Relaxed structures: amorphous Si57K18Al13Ge12 oxide

A learned potential made each cell by melting and quenching, and DFT then relaxed it at 0 K.

A cell of the glass, with its volume free (Al5Ge4K7O63Si22), relaxed in r2SCAN+rVV10:
101
Lattice="11.7123 0 0 0 11.7123 0 0 0 11.7123" pbc="T T T"
O 9.237 7.926 0.007
O 6.102 6.442 0.157
O 6.47 0.557 0.406
O 1.309 2.376 0.41
O 9.939 0.833 0.841
O 8.401 5.378 0.921
Si 9.484 2.349 1.261
Si 7.006 6.052 1.449
Si 2.293 5.09 1.483
Al 10.142 8.149 1.494
O 5.316 2.708 1.734
O 0.131 8.76 1.654
O 1.849 6.621 1.806
Al 6.586 1.514 1.871
O 3.832 4.93 1.923
Si 0.744 2.612 1.959
O 10.808 2.956 1.977
O 8.168 2.272 2.172
O 10.806 6.637 2.221
O 7.255 7.436 2.204
O 1.377 4.083 2.381
Si 0.546 7.372 2.408
O 6.323 5.048 2.501
Si 5.019 4.019 2.635
O 9.203 9.102 2.648
O 1.118 1.422 2.903
K 11.278 11.078 2.945
O 6.149 0.409 3.126
Si 7.866 8.462 3.271
K 9.777 4.721 3.608
O 6.706 9.515 3.635
O 0.916 7.565 3.998
O 4.708 3.785 4.17
Si 6.217 10.961 4.185
K 3.801 6.309 4.516
O 8.228 7.51 4.562
K 2.872 1.845 4.786
O 4.727 10.775 4.852
O 7.32 11.33 5.325
Si 0.502 6.922 5.429
O 1.135 5.411 5.519
O 10.585 6.725 5.472
O 11.087 3.53 5.859
Si 9.187 7.421 5.852
O 8.778 1.688 6.086
K 6.41 3.617 6.108
O 3.927 8.571 6.194
Si 4.084 10.172 6.216
O 9.492 8.908 6.43
O 2.555 10.767 6.477
Si 7.821 0.464 6.583
O 1.104 7.824 6.594
Si 0.622 4.337 6.662
Ge 10.168 2.432 6.891
O 8.372 6.544 6.983
O 11.3 1.109 7.061
O 1.768 3.293 7.105
O 5.762 6.278 7.291
Al 2.704 7.939 7.301
O 6.573 1.144 7.354
O 7.098 8.733 7.468
O 4.991 10.73 7.451
Si 8.558 9.483 7.628
O 8.542 11.095 7.575
O 4.369 4.063 7.697
O 3.148 6.384 7.828
Si 7.056 7.125 7.798
O 4.035 1.448 7.851
O 11.638 5.165 7.871
O 0.17 10.327 7.942
Si 1.843 10.468 7.939
Si 5.261 0.483 8.103
Si 4.484 5.586 8.134
Al 3.127 2.905 8.185
O 9.638 3.224 8.312
Ge 0.07 0.311 8.513
O 2.475 9.139 8.562
O 1.83 0.175 8.806
O 9.186 8.926 9.013
Al 10.709 4.357 9.14
K 11.641 7.668 9.215
O 7.114 6.961 9.413
O 5.672 0.222 9.665
O 4.867 5.664 9.711
O 11.057 0.989 9.913
O 2.717 2.918 9.886
O 0.189 3.643 10.115
O 8.261 0.635 10.158
O 9.743 5.342 10.21
Si 6.304 5.892 10.371
O 7.224 4.554 10.457
Ge 8.783 9.224 10.705
Si 6.888 11.649 10.719
O 7.22 10.026 10.812
Ge 9.808 0.325 10.903
Si 1.55 3.439 10.872
O 10.108 10.335 11.085
Si 8.696 4.632 11.192
K 3.742 1.117 11.643
O 9.188 3.131 11.577
O 2.063 4.813 11.62

A cell of the glass, with its volume free (Al5Ge5K7O63Si21), relaxed in r2SCAN+rVV10:
101
Lattice="11.7975 0 0 0 11.7975 0 0 0 11.7975" pbc="T T T"
Si 2.169 1.388 0.006
Ge 9.08 4.793 0.05
Ge 4.435 6.694 0.429
K 0.545 7.03 0.467
Al 0.015 3.407 0.587
Si 2.967 4.14 0.723
O 1.394 4.474 0.803
O 8.318 3.49 0.98
O 9.208 6.212 1.089
O 2.568 0.662 1.413
O 3.139 7.429 1.369
O 5.674 6.097 1.492
O 3.34 9.986 1.964
O 0.745 10.708 2.041
O 11.124 3.082 2.15
O 3.685 4.092 2.148
Si 2.308 11.148 2.317
O 10.497 0.515 2.598
Si 7.988 3.515 2.573
O 6.436 3.191 2.737
Si 8.829 6.391 2.68
Si 3.388 8.466 2.659
Al 5.944 6.89 3.044
O 7.607 7.336 3.047
O 10.332 9.604 3.023
Si 11.242 10.927 2.981
Si 10.428 2.054 3.116
O 8.502 4.893 3.233
O 4.901 8.253 3.216
O 8.841 2.332 3.334
Al 4.979 3.974 3.285
O 10.15 7.058 3.363
O 2.299 8.312 3.777
O 2.44 11.54 3.927
O 5.453 5.513 4.139
Si 10.273 8.438 4.188
K 1.225 5.998 4.342
O 4.455 2.857 4.549
O 11.705 11.19 4.503
O 11.113 2.308 4.662
K 6.7 1.288 4.776
O 1.854 3.21 5.083
O 11.638 8.313 5.076
Si 1.378 11.337 5.136
O 10.802 5.092 5.313
O 9.116 8.85 5.253
Si 0.685 2.296 5.693
Si 3.403 3.295 5.675
K 4.126 9.109 5.801
Si 10.483 3.728 5.917
O 3.628 4.903 5.927
Ge 5.366 5.395 6.021
O 1.266 0.859 6.063
O 6.671 4.182 6.129
O 1.612 10.068 6.094
O 9.032 3.174 6.307
O 5.869 7.107 6.364
Si 0.351 9.067 6.427
Si 9.339 9.288 6.81
O 11.647 3.02 6.881
O 10.867 9.965 6.942
O 3.478 2.482 7.056
O 5.953 0.866 7.181
Si 7.842 3.86 7.202
O 8.158 10.194 7.366
O 0.912 8.001 7.502
O 9.56 7.963 7.751
Al 4.35 1.238 7.907
O 8.479 5.132 7.978
O 5.14 5.437 7.972
Si 5.686 6.957 8.018
O 3.413 11.617 8.195
O 7.444 2.806 8.333
O 4.718 8.162 8.515
Si 6.669 1.393 8.573
K 2.765 4.9 8.927
O 7.003 7.01 8.971
Al 7.764 10.479 9.075
Ge 1.264 8.356 9.227
O 1.483 10.134 9.201
O 7.712 0.409 9.282
Si 8.155 5.94 9.346
O 5.266 1.731 9.367
Ge 9.886 8.304 9.458
Si 2.833 10.984 9.542
O 6.358 9.771 9.742
O 9.162 9.8 9.931
O 2.232 7.234 10.007
Si 5.03 8.941 9.957
K 11.107 11.736 9.99
O 9.379 6.736 10.057
O 11.499 8.399 10.086
O 3.821 9.959 10.302
O 2.386 0.377 10.566
O 7.843 4.895 10.572
O 5.155 7.79 11.096
K 5.91 3.172 11.446
O 10.649 4.252 11.382
O 3.757 5.203 11.526
O 0.634 1.889 11.741
O 3.147 2.703 11.711

A cell of the glass, with its volume free (Al5Ge4K7O63Si22), relaxed in r2SCAN+rVV10:
101
Lattice="11.5332 0 0 0 11.5332 0 0 0 11.5332" pbc="T T T"
O 9.535 2.921 0.118
Si 7.212 9.944 0.164
O 5.998 11.035 0.235
Si 7.961 2.353 0.268
O 6.889 3.48 0.314
Si 10.277 4.323 0.251
Si 4.382 11.028 0.308
Si 6.186 7.171 0.672
O 0.224 3.983 0.816
Si 3.465 8.091 0.887
O 8.573 10.377 0.863
O 6.67 8.696 1.027
O 3.857 9.649 1
Si 1.766 4.378 1.136
O 3.884 0.751 1.189
O 9.617 5.423 1.228
O 2.575 2.991 1.324
O 4.664 7.118 1.34
K 11.013 8.902 1.382
O 7.993 1.453 1.595
O 7.156 6.319 1.69
O 10.664 0.16 1.785
O 2.167 7.804 1.806
Al 8.928 0.083 2.04
Si 2.861 1.592 2.131
O 1.503 0.754 2.32
Si 8.574 5.971 2.325
O 1.946 5.261 2.472
K 6.091 2.901 2.856
Si 0.13 0.266 3.054
Si 1.975 6.779 3.073
O 9.323 7.234 3.078
O 8.312 4.847 3.493
O 0.473 7.156 3.519
O 3.502 1.879 3.574
O 8.684 11.351 3.737
O 0.245 10.334 3.757
K 6.47 9.932 4.054
O 11.098 1.248 4.223
O 3.117 6.986 4.157
Ge 10.512 7.207 4.401
O 5.815 0.829 4.74
Al 9.519 0.78 4.874
O 5.85 4.965 4.921
Ge 4.158 0.922 4.966
Ge 7.552 5.332 4.982
O 3.361 10.866 5.177
O 10.419 5.709 5.31
Al 11.338 10.029 5.424
O 7.783 7.02 5.486
O 10.508 8.514 5.487
Al 3.773 7.426 5.682
O 8.964 2.061 5.848
O 5.417 8.042 5.952
O 10.013 11.104 6.211
O 3.395 1.881 6.276
O 8.078 4.484 6.4
O 2.806 8.572 6.499
Si 2.643 10.177 6.494
O 1.067 10.519 6.488
Al 5.305 4.953 6.579
O 3.684 5.801 6.62
O 1.125 5.272 6.663
Si 11.044 5.317 6.747
Si 6.722 7.417 6.692
Si 8.975 3.253 6.873
K 0.698 1.684 6.961
O 10.502 3.83 7.116
O 5.256 3.472 7.42
O 6.219 6.118 7.491
Si 3.937 2.593 7.631
Si 2.458 5.219 7.563
Si 9.443 11.095 7.744
O 7.429 8.377 7.799
O 3.373 10.725 7.848
O 7.9 0.145 7.949
O 10.645 6.403 7.883
O 2.742 3.693 7.994
O 8.376 2.829 8.333
O 9.586 9.647 8.431
O 10.044 0.776 8.72
O 4.154 1.53 8.81
O 2.351 6.154 8.877
Si 8.46 1.341 8.962
K 4.788 8.599 9.008
Si 3.12 0.262 9.078
Si 8.378 8.741 9.071
O 1.645 0.743 9.224
Ge 10.529 6.527 9.605
K 6.549 4.605 9.657
O 9.153 7.552 9.889
O 7.47 9.562 10.122
O 10.307 4.94 10.271
Si 1.991 6.539 10.407
O 0.445 7.117 10.432
O 3.784 10.999 10.352
O 7.929 1.338 10.456
O 6.155 6.89 10.669
O 2.957 7.757 10.881
K 0.075 1.199 11.075
O 2.23 5.255 11.366

A cell of the glass, with its volume free (Al5Ge5K7O65Si22), relaxed in r2SCAN+rVV10:
104
Lattice="12.1209 0 0 0 12.1209 0 0 0 12.1209" pbc="T T T"
O 9.435 5.049 0.271
Si 7.586 7.907 0.352
O 5.917 11.354 0.404
Si 5.178 9.891 0.49
Si 10.524 8.469 0.599
Si 7.879 4.921 0.744
O 7.162 6.369 0.697
Si 11.812 11.198 0.66
O 6.372 8.794 0.873
O 8.882 1.916 1.052
Si 4.313 2.489 1.07
O 9.004 8.259 1.068
O 1.198 11.46 1.1
O 10.777 0.181 1.178
Si 9.161 0.341 1.192
O 3.386 1.172 1.173
O 11.424 7.223 1.198
O 11.302 9.743 1.221
Al 1.68 1.01 1.317
Si 0.899 7.237 1.283
O 4.05 9.733 1.559
O 5.753 2.057 1.666
Al 7.405 2.524 1.679
K 4.284 6.889 1.755
O 3.691 3.663 2.125
O 7.68 4.295 2.235
O 1.763 7.468 2.519
O 8.525 11.893 2.56
O 1.057 1.442 2.863
K 5.179 11.998 3.253
K 10.735 2.945 3.421
O 7.638 2.188 3.505
K 2.404 9.809 3.645
Si 3.876 3.525 3.762
Al 7.051 3.799 3.876
O 5.375 3.833 4.134
Ge 8.356 0.576 4.204
O 3.341 2.015 4.158
Si 1.748 1.632 4.276
O 2.946 4.515 4.689
O 7.811 4.959 4.799
O 9.81 1.102 4.911
O 0.948 2.882 4.961
O 7.125 11.846 4.996
O 1.717 0.277 5.182
Si 1.753 4.112 5.727
O 4.106 10.105 5.933
O 10.121 4.568 5.992
O 0.783 5.331 6.035
Si 8.633 5.174 6.114
K 6.768 9.644 6.091
O 8.632 6.802 6.334
O 12.04 10.938 6.351
O 10.287 8.862 6.5
Si 1.14 11.981 6.638
Al 11.462 5.094 6.987
O 2.182 3.339 7.141
Si 11.529 9.65 7.172
K 9.706 1.935 7.304
Si 9.692 7.552 7.297
O 0.618 8.579 7.308
O 0.57 1.182 7.383
O 7.88 4.428 7.362
Si 3.586 10.216 7.4
O 2.258 11.238 7.572
O 10.833 6.534 7.768
Si 0.957 2.659 8.002
O 11.825 3.675 7.989
O 3.213 8.748 8.115
O 8.809 8.169 8.518
Ge 1.676 8.198 8.64
O 11.018 10.171 8.64
O 4.636 10.766 8.583
Si 7.56 4.652 8.933
O 6.239 8.686 8.891
O 7.129 6.204 9.174
O 1.67 6.517 9.16
O 6.418 3.675 9.433
Si 7.496 7.755 9.353
O 1.298 2.289 9.552
Si 5.588 9.985 9.645
O 9.015 4.383 9.66
O 1.12 9.119 10.051
O 6.83 10.929 10.094
Ge 11.6 9.741 10.207
Ge 0.932 5.921 10.628
O 11.308 5.949 10.578
K 2.633 11.9 10.56
Al 6.078 2.899 10.939
O 11.205 3.157 10.93
Ge 10.222 4.592 10.875
O 7.797 8.063 10.899
O 6.658 1.27 10.974
Si 0.708 2.906 10.951
O 4.765 9.59 11.007
O 1.464 4.352 11.12
O 10.624 8.596 11.101
O 11.758 11.193 11.135
Si 6.987 11.903 11.404
O 4.495 3.041 11.685
O 1.558 6.892 11.993
O 8.489 11.69 12.022
O 1.037 1.897 12.11
O 7.151 3.725 12.087

A cell of the glass, with its volume free (Al5Ge5K7O65Si22), relaxed in r2SCAN+rVV10:
104
Lattice="11.6972 0 0 0 11.6972 0 0 0 11.6972" pbc="T T T"
Al 4.888 8.368 0.003
O 0.612 8.66 0.054
Si 10.792 8.17 0.432
O 1.774 0.364 0.534
O 5.473 9.961 0.46
Si 2.082 8.298 0.58
O 3.385 2.51 0.943
K 7.77 4.697 0.962
O 2.261 6.717 1.02
Si 4.513 3.701 1.161
O 6.48 0.523 1.308
O 4.858 7.194 1.297
Si 2.798 1.098 1.505
Si 5.406 11.004 1.657
O 4.018 0.1 1.87
Si 3.59 6.419 1.939
O 10.488 8.401 1.998
O 2.26 9.14 1.979
O 5.715 3.04 2.09
O 3.848 4.843 2.161
Si 6.6 1.753 2.364
K 11.593 10.95 2.392
O 8.177 2.194 2.694
O 1.972 1.373 2.872
O 8.888 6.392 2.884
O 5.735 10.264 3.074
Si 9.578 7.773 3.26
K 6.478 6.843 3.389
O 3.35 7.173 3.386
Si 2.548 8.594 3.494
O 8.551 8.96 3.744
O 6.395 1.154 3.88
Si 8.012 1.42 4.179
O 3.372 9.801 4.191
O 8.886 0.122 4.284
O 1.209 8.39 4.287
Si 1.835 1.363 4.464
O 10.615 7.582 4.507
Si 4.948 9.981 4.455
O 0.779 0.189 4.813
O 1.128 2.777 4.888
K 10.054 4.996 4.865
Al 9.014 10.194 4.89
O 5.46 8.534 4.988
O 3.319 1.265 5.136
O 10.767 10.011 5.09
O 8.087 2.468 5.427
Si 0.012 8.58 5.366
O 5.134 11.074 5.625
O 2.643 5.037 5.885
Si 4.471 0.749 6.168
O 5.976 6.267 6.184
Si 0.169 11.182 6.202
Ge 1.621 3.721 6.253
Si 5.222 7.728 6.376
O 5.646 1.826 6.453
O 0.824 9.699 6.471
O 8.212 10.09 6.465
O 0.057 7.378 6.611
O 10.404 0.148 6.747
Si 7.118 2.414 6.759
O 8.934 7.389 6.948
O 3.715 7.534 6.88
O 0.128 4.397 6.989
O 6.921 3.943 7.249
O 1.105 0.355 7.314
Al 3.159 5.923 7.295
Ge 7.814 8.721 7.399
O 2.343 2.721 7.508
Si 6.054 5.293 7.543
O 6.061 8.597 7.461
O 3.735 0.478 7.599
O 7.887 1.409 7.794
Ge 10.487 7.516 7.757
Si 2.284 1.157 8.017
O 4.533 5.057 7.994
Ge 9.545 0.831 8.09
Si 0.421 5.09 8.441
O 1.814 5.882 8.462
O 6.89 6.162 8.604
O 10.32 2.257 8.723
O 10.855 8.885 8.737
K 2.07 9.156 8.689
O 10.744 6.042 8.826
O 8.029 8.571 9.149
O 9.211 11.27 9.309
O 2.173 1.196 9.608
O 0.396 3.983 9.612
Si 7.22 7.232 9.781
Ge 10.429 10.125 9.912
K 6.586 10.908 9.896
K 3.2 3.787 9.972
Si 10.851 2.985 10.095
O 0.212 10.963 10.09
Al 9.848 5.755 10.504
O 5.921 7.825 10.458
O 9.761 4.03 10.68
O 8.281 6.449 10.685
Al 0.955 0.69 10.751
O 11.433 1.897 11.096
O 3.215 8.65 11.194
O 9.858 9.292 11.342
O 5.128 4.276 11.548
O 10.74 6.655 11.64

A cell of the glass, with its volume free (Al5Ge4K7O63Si22), relaxed in r2SCAN+rVV10:
101
Lattice="11.6152 0 0 0 11.6152 0 0 0 11.6152" pbc="T T T"
O 3.018 9.123 0.035
O 7.552 9.523 0.18
Si 8.461 10.74 0.735
O 2.384 4.729 0.878
Si 10.621 2.531 1.118
O 0.753 9.296 1.124
O 5.283 9.363 1.218
O 0.486 2.036 1.449
O 9.791 10.074 1.362
O 10.377 4.102 1.45
Si 3.693 9.231 1.5
K 7.12 7.143 1.613
O 7.657 11.57 1.914
O 9.53 1.739 2.061
O 3.187 10.55 2.243
O 7.652 4.688 2.296
Ge 11.301 10.022 2.253
O 3.287 7.973 2.429
Ge 9.301 4.872 2.647
Al 2.092 5.007 2.564
O 9.851 6.6 2.582
O 0.913 6.273 2.8
Al 1.257 1.518 2.913
Si 8.584 0.788 2.965
O 0.264 11.477 3.054
O 3.621 5.543 3.335
Si 11.256 7.044 3.347
O 11.226 8.691 3.404
O 2.858 1.047 3.512
O 1.634 3.548 3.457
Si 3.648 7.091 3.747
Si 3.271 11.122 3.753
O 9.464 11.336 3.801
K 5.821 3.666 3.987
O 7.852 1.69 4.125
O 5.104 7.698 4.236
O 9.714 4.436 4.323
O 4.717 10.627 4.408
O 0.292 1.859 4.496
Al 10.857 0.419 4.638
K 9.002 8.767 4.718
O 2.176 10.382 4.698
O 11.01 6.688 4.933
Si 1.13 3.211 4.975
O 2.627 7.294 5.013
Ge 5.165 9.147 5.291
Si 10.497 5.238 5.536
Si 8.095 1.307 5.734
O 0.235 4.284 5.77
O 2.403 2.764 5.853
O 11.52 11.01 5.881
O 9.706 1.03 6.036
O 6.743 9.022 5.962
O 7.177 0.07 6.097
Si 1.423 10.504 6.123
Si 2.656 7.975 6.481
O 4.037 8.82 6.606
O 7.659 2.553 6.673
O 1.395 8.976 6.671
O 5.128 2.553 6.825
O 9.719 5.538 6.874
Al 7.49 10.245 7.006
O 2.263 11.543 7.023
O 9.19 9.991 7.094
Ge 3.478 2.971 7.194
Al 10.242 11.36 7.393
O 3.531 4.67 7.454
O 2.439 6.95 7.712
Si 6.467 2.64 7.832
K 7.29 6.307 7.943
K 10.97 7.887 7.938
O 11.561 10.611 8.294
Si 2.91 0.363 8.441
K 9.645 3.497 8.389
O 2.892 1.999 8.515
Si 3.309 5.84 8.523
O 4.395 11.406 8.485
O 6.793 10.328 8.568
O 6.741 3.933 8.672
O 9.827 0.897 8.792
O 6.433 1.355 8.872
O 4.728 6.483 8.954
Si 5.864 11.473 9.157
Si 0.62 10.678 9.718
O 2.059 11.417 9.684
O 2.513 5.297 9.825
O 0.82 9.116 10.144
Si 10.022 0.788 10.385
Si 5.343 6.859 10.446
O 5.504 8.491 10.381
O 6.717 6.197 10.796
O 5.695 11.134 10.766
O 11.302 11.472 10.782
O 8.733 0.124 11.116
O 10.222 2.247 11.142
K 7.016 3.703 11.296
Si 2.632 5.831 11.376
Si 5.974 9.652 11.373
O 4.133 6.473 11.501
O 1.484 6.994 11.497
Si 1.494 8.596 11.514
